Relaxed structures: Fm-3m TiN(100) on Fm-3m Cu(110)

6 cells of TiN(100) on 6 of Cu(110), with [001] along [1-1-2]; the film is strained by +3.3% and −2.6% in the plane and +0.2% along its normal. The learned potential PET-MAD placed the film on the substrate, for up to three pairs of terminations. DFT then relaxed up to 6 Å on each side of the interface, with the rest of the substrate held and the rest of the film rigid, and the same atoms of each slab alone.

The interface (60 Cu, 36 N and 36 Ti atoms), relaxed in r2SCAN+rVV10:
132
Lattice="2.5239 3.5694 0 -10.0957 7.1388 0 0 0 38.4" pbc="T T F"
Cu -1.258 1.783 7.314
Cu -6.306 5.352 7.314
Cu -3.782 5.352 7.314
Cu -1.258 5.352 7.314
Cu -8.83 8.921 7.314
Cu -6.306 8.921 7.314
Cu -5.044 3.568 8.449
Cu -2.52 3.568 8.449
Cu 0.004 3.568 8.449
Cu -10.092 7.137 8.449
Cu -7.568 7.137 8.449
Cu -5.044 7.137 8.449
Cu -1.257 1.785 9.746
Cu -6.305 5.354 9.746
Cu -3.781 5.354 9.746
Cu -1.257 5.354 9.746
Cu -8.829 8.924 9.746
Cu -6.305 8.924 9.746
Cu 0.001 0 10.981
Cu -5.046 3.569 10.981
Cu -2.523 3.569 10.981
Cu 0.001 3.569 10.981
Cu -7.57 7.139 10.981
Cu -5.046 7.139 10.981
Cu -1.262 1.785 12.22
Cu 1.262 1.785 12.22
Cu -6.31 5.354 12.22
Cu -3.786 5.354 12.22
Cu -1.262 5.354 12.22
Cu -6.31 8.924 12.22
Cu -7.571 7.139 13.419
Cu 0.029 0.047 13.495
Cu -2.524 3.57 13.478
Cu 0.025 3.607 13.482
Cu -5.077 7.091 13.498
Cu -2.549 7.102 13.482
Cu -1.209 1.868 14.73
Cu 1.312 1.901 14.739
Cu -6.36 5.237 14.743
Cu -3.838 5.271 14.732
Cu -1.261 5.355 14.725
Cu -6.309 8.924 14.702
Cu -7.572 7.141 15.787
Cu 0.111 0.189 16.012
Cu -2.521 3.57 15.996
Cu 0.087 3.733 16.002
Cu -5.159 6.947 16.021
Cu -2.607 6.976 16.003
Cu -6.306 8.927 17.183
Cu -1.118 2.031 17.283
Cu 1.425 2.107 17.271
Cu -6.467 5.026 17.276
Cu -3.919 5.106 17.283
Cu -1.256 5.355 17.305
Cu -7.562 7.14 18.061
Cu 0.262 0.42 18.471
Cu 0.237 3.853 18.549
Cu -5.298 6.704 18.486
Cu -2.516 3.571 18.556
Cu -2.748 6.854 18.55
Ti -0.855 2.299 20.538
N -2.514 3.571 20.511
N 0.397 4.106 20.512
Ti -4.172 4.843 20.538
Ti -1.252 5.356 20.517
N -5.843 6.015 20.496
N -2.901 6.607 20.514
N -9.28 8.268 20.497
Ti -7.563 7.141 20.594
Ti -4.582 7.861 20.599
N -6.3 8.926 20.596
Ti -8.017 9.992 20.6
N -0.852 2.354 22.584
Ti -2.514 3.571 22.612
Ti 0.403 4.136 22.622
N -4.176 4.79 22.584
N -1.252 5.356 22.573
Ti -5.855 5.989 22.646
Ti -2.906 6.578 22.622
N -7.561 7.142 22.627
N -4.594 7.762 22.617
Ti -9.271 8.291 22.646
N -8.007 10.088 22.617
Ti -6.299 8.927 22.675
Ti -0.838 2.375 24.715
N -2.513 3.572 24.73
N 0.422 4.159 24.735
Ti -4.189 4.768 24.715
Ti -1.251 5.357 24.715
N -5.868 5.961 24.749
N -2.926 6.553 24.735
Ti -7.562 7.141 24.731
Ti -4.607 7.744 24.724
N -9.253 8.325 24.749
Ti -7.99 10.111 24.724
N -6.3 8.925 24.764
N -0.829 2.383 26.824
N -4.194 4.763 26.824
N -1.25 5.357 26.824
N -7.56 7.142 26.824
N -4.615 7.737 26.824
N -7.98 10.117 26.824
Ti -2.515 3.572 26.854
Ti 0.43 4.167 26.854
Ti -5.88 5.951 26.854
Ti -2.935 6.546 26.854
Ti -9.245 8.331 26.854
Ti -6.301 8.926 26.854
Ti -0.831 2.383 28.933
Ti -4.196 4.763 28.933
Ti -1.252 5.358 28.933
Ti -7.561 7.142 28.933
Ti -4.617 7.737 28.933
Ti -7.982 10.117 28.933
N -2.511 3.573 28.954
N 0.433 4.168 28.954
N -5.877 5.953 28.954
N -2.932 6.548 28.954
N -9.242 8.332 28.954
N -6.297 8.927 28.954
Ti -2.512 3.572 30.932
Ti 0.433 4.167 30.932
Ti -5.877 5.952 30.932
Ti -2.933 6.546 30.932
Ti -9.242 8.331 30.932
Ti -6.298 8.926 30.932
N -0.826 2.386 31.116
N -4.191 4.766 31.116
N -1.247 5.361 31.116
N -7.556 7.145 31.116
N -4.612 7.74 31.116
N -7.977 10.12 31.116

The strained slab of Fm-3m TiN(100) alone (36 N and 36 Ti atoms), relaxed in r2SCAN+rVV10:
72
Lattice="2.5239 3.5694 0 -10.0957 7.1388 0 0 0 24" pbc="T T F"
N -2.513 3.574 6.688
N 0.431 4.169 6.688
N -5.879 5.953 6.688
N -2.934 6.548 6.689
N -9.244 8.333 6.688
N -6.299 8.928 6.689
Ti -0.831 2.384 6.859
Ti -4.196 4.763 6.859
Ti -1.252 5.358 6.859
Ti -7.562 7.143 6.859
Ti -4.617 7.738 6.859
Ti -7.982 10.117 6.859
N -0.831 2.384 8.831
N -4.196 4.764 8.831
N -1.251 5.359 8.831
N -7.561 7.143 8.831
N -4.617 7.738 8.831
N -7.982 10.118 8.831
Ti -2.513 3.574 8.875
Ti 0.431 4.169 8.874
Ti -5.879 5.954 8.875
Ti -2.934 6.549 8.875
Ti -9.244 8.333 8.875
Ti -6.299 8.928 8.875
Ti -0.831 2.385 10.926
Ti -4.196 4.764 10.926
Ti -1.251 5.359 10.926
Ti -7.561 7.143 10.926
Ti -4.616 7.739 10.926
Ti -7.982 10.118 10.926
N -2.514 3.574 10.977
N 0.432 4.169 10.977
N -5.879 5.953 10.977
N -2.934 6.549 10.977
N -9.244 8.333 10.977
N -6.299 8.928 10.977
N -0.829 2.385 13.044
N -4.194 4.765 13.044
N -1.25 5.36 13.044
N -7.56 7.144 13.044
N -4.615 7.739 13.044
N -7.98 10.119 13.044
Ti -2.514 3.574 13.074
Ti 0.43 4.169 13.074
Ti -5.88 5.954 13.074
Ti -2.935 6.549 13.074
Ti -9.245 8.333 13.074
Ti -6.3 8.928 13.074
Ti -0.831 2.386 15.152
N -2.511 3.576 15.174
N 0.433 4.171 15.174
Ti -4.196 4.765 15.152
Ti -1.252 5.36 15.152
N -5.876 5.955 15.174
N -2.932 6.55 15.174
Ti -7.561 7.145 15.152
Ti -4.617 7.74 15.152
N -9.242 8.335 15.174
N -6.297 8.93 15.174
Ti -7.982 10.119 15.152
Ti -2.512 3.574 17.152
Ti 0.433 4.169 17.152
Ti -5.877 5.954 17.152
Ti -2.932 6.549 17.152
Ti -9.242 8.334 17.152
Ti -6.298 8.928 17.152
N -0.826 2.389 17.336
N -4.191 4.768 17.336
N -1.246 5.363 17.336
N -7.556 7.148 17.336
N -4.612 7.743 17.336
N -7.977 10.122 17.336
